Relaxed structures: Sc2PBr3

One point defect at a time was put into Sc2PBr3: Sc vacancy; Br interstitial; H interstitial. The perfect cell has 24 atoms. Its lattice was held, and the atoms relaxed.

A neutral Sc vacancy in Sc2PBr3 (P4/mmm), 24-atom cell, relaxed in PBE (VASP):
{"group": "Immm", "cell": {"a": 10.644, "b": 10.762, "c": 10.762}, "sites": [["Br", "4e", 0.2486, 0, 0], ["Br", "4f", 0.2366, 0, 0.5], ["Br", "4g", 0, 0.2543, 0], ["Br", "4h", 0, 0.2516, 0.5], ["Br", "8k", 0.25, 0.25, 0.25], ["P", "4i", 0, 0, 0.2474], ["P", "4j", 0, 0.5, 0.2603], ["Sc", "2a", 0, 0, 0], ["Sc", "2b", 0, 0.5, 0.5], ["Sc", "2c", 0, 0, 0.5], ["Sc", "8l", 0, 0.26, 0.2462]]}

A neutral Br interstitial in Sc2PBr3 (P4/mmm), 24-atom cell, relaxed in PBE (VASP):
25
Lattice="-5.3812 -5.3812 -5.3222 5.3812 5.3812 -5.3222 5.3812 -5.3812 -5.3222" pbc="T T T"
Br 2.712 -5.31 -13.182
Br 5.562 -2.791 -13.219
P 2.773 -2.601 -10.612
Br 0.007 -5.345 -10.454
Sc 2.708 -5.092 -10.512
Sc 5.404 -2.685 -10.52
Sc 8.105 0.018 -10.521
P 2.623 -7.961 -10.208
Br 0.692 -2.535 -8.061
Br 2.832 0.076 -7.956
Br 5.356 2.578 -7.962
Br 2.758 -5.52 -7.906
Br 5.328 -2.604 -7.86
Br -2.238 -3.157 -7.056
Br 0.044 -5.388 -5.398
Sc -2.64 -5.339 -5.377
Br 5.417 -5.339 -5.432
Sc -0.016 -2.704 -5.39
P 2.635 -2.744 -5.301
Br 0.005 0.002 -5.265
Sc 2.702 0.092 -5.307
Sc 5.331 2.723 -5.309
Sc 5.127 -2.668 -5.177
P 2.733 2.687 -5.124
Br 2.651 -0.708 -2.746

A neutral H interstitial in Sc2PBr3 (P4/mmm), 24-atom cell, relaxed in PBE (VASP):
{"group": "I4mm", "cell": {"a": 10.762, "c": 10.644}, "sites": [["Br", "8c", 0.2494, 0.2494, 0.245], ["Br", "8d", 0, 0.2438, 0.9959], ["Br", "8d", 0, 0.254, 0.4993], ["H", "2a", 0, 0, 0.6029], ["P", "2a", 0, 0, 0.2514], ["P", "2a", 0, 0, 0.7366], ["P", "4b", 0, 0.5, 0.2478], ["Sc", "8d", 0, 0.2459, 0.2494], ["Sc", "8d", 0, 0.263, 0.7498]]}
